Relaxed structures from a DFT study of EtCOOH adsorbed on a free monolayer of MoS2

They can include metastable forms and reference structures, such as a clean host or a free molecule. Learned potentials proposed many of the starting structures, and made any amorphous part.

A slab (C3H6Mo16O2S32), relaxed in r2SCAN+rVV10 with the first atom held:
59
Lattice="12.6927 0 0 -6.3464 10.9922 0 0 0 24" pbc="T T F"
S 1.587 0.916 5
S 4.762 0.917 4.998
S 7.936 0.915 5.002
S 11.107 0.915 5.002
S 0.002 3.665 5.002
S 3.176 3.664 5.003
S 6.348 3.665 5.003
S 9.521 3.663 5.003
S -1.584 6.41 5
S 1.59 6.41 5.003
S 4.762 6.411 5.004
S 7.934 6.411 5.002
S -3.173 9.159 4.997
S 0.005 9.158 5
S 3.176 9.158 5.003
S 6.347 9.158 5
Mo 0 1.832 6.555
Mo 3.175 1.831 6.556
Mo 6.349 1.831 6.556
Mo 9.522 1.831 6.558
Mo -1.585 4.579 6.557
Mo 1.589 4.579 6.559
Mo 4.762 4.579 6.56
Mo 7.935 4.58 6.558
Mo -3.171 7.327 6.554
Mo 0.002 7.326 6.556
Mo 3.176 7.327 6.559
Mo 6.349 7.329 6.558
Mo -4.76 10.075 6.555
Mo -1.584 10.076 6.55
Mo 1.59 10.075 6.557
Mo 4.763 10.074 6.557
S 1.586 0.915 8.108
S 4.763 0.913 8.11
S 7.934 0.915 8.112
S 11.109 0.915 8.113
S 0.001 3.663 8.113
S 3.175 3.661 8.114
S 6.349 3.662 8.114
S 9.522 3.663 8.113
S -1.585 6.412 8.112
S 1.588 6.411 8.113
S 4.763 6.412 8.115
S 7.937 6.414 8.114
S -3.171 9.161 8.101
S 0 9.159 8.11
S 3.176 9.16 8.114
S 6.35 9.16 8.115
H -1.564 9.995 10.641
H -2.904 7.832 10.726
H 2.154 1.22 11.006
O -4.598 9.975 11.025
O 3.012 0.826 11.223
C -3.519 10.478 11.222
C -2.233 9.746 11.474
C -2.418 8.247 11.611
H -1.455 7.753 11.738
H -1.763 10.186 12.358
H -3.048 8.008 12.468

A slab (C3H6Mo16O2S32), relaxed in r2SCAN+rVV10 with the first atom held:
59
Lattice="12.6927 0 0 -6.3464 10.9922 0 0 0 24" pbc="T T F"
S 1.587 0.916 5
S 4.761 0.916 4.997
S 7.935 0.916 4.997
S 11.108 0.917 4.996
S 0.001 3.667 4.996
S 3.175 3.666 4.996
S 6.348 3.666 4.996
S 9.522 3.665 4.997
S -1.585 6.414 4.998
S 1.588 6.415 4.997
S 4.76 6.413 4.995
S 7.937 6.413 4.996
S -3.173 9.162 5
S 0.001 9.162 4.999
S 3.175 9.162 4.998
S 6.349 9.162 4.994
Mo 6.348 7.329 6.548
Mo 0 1.835 6.552
Mo 3.176 1.835 6.551
Mo 6.348 1.833 6.551
Mo 9.521 1.833 6.551
Mo -1.585 4.582 6.553
Mo 1.588 4.582 6.551
Mo 4.762 4.582 6.551
Mo 7.935 4.581 6.552
Mo -3.172 7.329 6.554
Mo 0.002 7.329 6.554
Mo 3.175 7.33 6.553
Mo -4.761 10.074 6.556
Mo -1.586 10.078 6.554
Mo 1.589 10.077 6.553
Mo 4.764 10.075 6.552
S 1.59 0.919 8.106
S 4.762 0.919 8.108
S 7.933 0.918 8.107
S 11.108 0.916 8.103
S 0.002 3.668 8.107
S 3.175 3.667 8.107
S 6.348 3.666 8.107
S 9.521 3.665 8.109
S -1.585 6.413 8.109
S 1.589 6.413 8.108
S 4.763 6.414 8.106
S 7.933 6.413 8.107
S -3.173 9.16 8.111
S 0.002 9.162 8.109
S 3.177 9.162 8.109
S 6.347 9.154 8.107
H 0.713 1.635 10.469
H 9.514 0.05 10.842
H 9.677 1.811 10.812
O 6.146 10.596 10.947
O 0.003 1.833 11.103
C 12.109 0.654 11.403
C 9.643 0.937 11.464
H 8.771 1.03 12.112
C 10.92 0.825 12.304
H 11.049 1.716 12.919
H 4.521 10.94 12.948

A slab (C3H6Mo16O2S32), relaxed in r2SCAN+rVV10 with the first atom held:
59
Lattice="12.6927 0 0 -6.3464 10.9922 0 0 0 24" pbc="T T F"
S 1.587 0.916 5
S 4.761 0.916 5.001
S 7.933 0.916 5
S 11.106 0.916 4.997
S -0.001 3.663 4.997
S 3.175 3.664 4.997
S 6.348 3.664 5
S 9.519 3.664 4.999
S -1.587 6.413 5
S 1.587 6.415 4.998
S 4.761 6.414 5
S 7.934 6.413 5.001
S -3.172 9.16 5.001
S 0 9.162 5.001
S 3.173 9.161 5
S 6.347 9.161 5
Mo 1.588 4.581 6.55
Mo -0.002 1.831 6.555
Mo 3.173 1.834 6.554
Mo 6.347 1.833 6.557
Mo 9.521 1.831 6.554
Mo -1.587 4.581 6.553
Mo 4.76 4.581 6.554
Mo 7.933 4.58 6.555
Mo -3.173 7.328 6.556
Mo 0 7.329 6.555
Mo 3.174 7.329 6.555
Mo 6.347 7.329 6.555
Mo -4.759 10.075 6.555
Mo -1.587 10.077 6.557
Mo 1.587 10.077 6.556
Mo 4.76 10.078 6.554
S 1.586 0.915 8.108
S 4.759 0.918 8.112
S 7.935 0.917 8.111
S 11.105 0.916 8.111
S 0.002 3.665 8.101
S 3.173 3.667 8.109
S 6.346 3.666 8.111
S 9.52 3.663 8.11
S -1.585 6.412 8.111
S 1.587 6.411 8.109
S 4.76 6.412 8.11
S 7.933 6.412 8.111
S -3.173 9.161 8.112
S 0 9.16 8.111
S 3.175 9.162 8.111
S 6.346 9.162 8.111
H -1.536 4.341 10.634
H 2.004 1.48 10.94
H 0.959 4.755 10.863
O -0.231 1.896 10.986
O 1.942 2.409 11.208
C 0.623 2.711 11.231
C 0.395 4.153 11.584
C -1.074 4.529 11.605
H -1.196 5.585 11.845
H -1.618 3.938 12.341
H 0.878 4.335 12.55

A slab (C3H6Mo16O2S32), relaxed in r2SCAN+rVV10 with the first atom held:
59
Lattice="12.6927 0 0 -6.3464 10.9922 0 0 0 24" pbc="T T F"
S 1.587 0.916 5
S 4.759 0.916 5.001
S 7.931 0.915 5
S 11.105 0.915 4.998
S 0 3.663 4.997
S 3.173 3.663 4.997
S 6.346 3.663 4.999
S 9.517 3.663 4.997
S -1.587 6.414 4.998
S 1.586 6.412 5
S 4.759 6.413 4.999
S 7.932 6.412 4.999
S -3.173 9.16 5
S -0.001 9.16 5.001
S 3.172 9.161 5
S 6.345 9.16 5
Mo -1.588 4.58 6.55
Mo -0.002 1.831 6.553
Mo 3.174 1.835 6.556
Mo 6.346 1.832 6.556
Mo 9.519 1.831 6.554
Mo 1.589 4.579 6.554
Mo 4.758 4.58 6.553
Mo 7.932 4.58 6.554
Mo -3.174 7.328 6.554
Mo 0 7.327 6.555
Mo 3.173 7.328 6.555
Mo 6.345 7.328 6.555
Mo -4.76 10.075 6.553
Mo -1.587 10.076 6.556
Mo 1.586 10.076 6.556
Mo 4.758 10.077 6.555
S 1.587 0.915 8.108
S 4.759 0.917 8.112
S 7.933 0.916 8.111
S 11.104 0.917 8.11
S -0.003 3.665 8.101
S 3.175 3.666 8.111
S 6.344 3.665 8.11
S 9.52 3.664 8.109
S -1.588 6.41 8.109
S 1.588 6.41 8.11
S 4.759 6.411 8.11
S 7.932 6.412 8.11
S -3.174 9.16 8.11
S -0.001 9.159 8.112
S 3.173 9.16 8.111
S 6.345 9.161 8.111
H 0.221 5.423 10.662
H 0.842 0.913 10.914
H -1.421 3.5 10.881
O 1.642 3.04 10.981
O 0.08 1.444 11.193
C 0.503 2.728 11.23
C -0.611 3.665 11.6
C -0.172 5.116 11.632
H -1.01 5.766 11.883
H 0.62 5.269 12.365
H -1.011 3.335 12.563
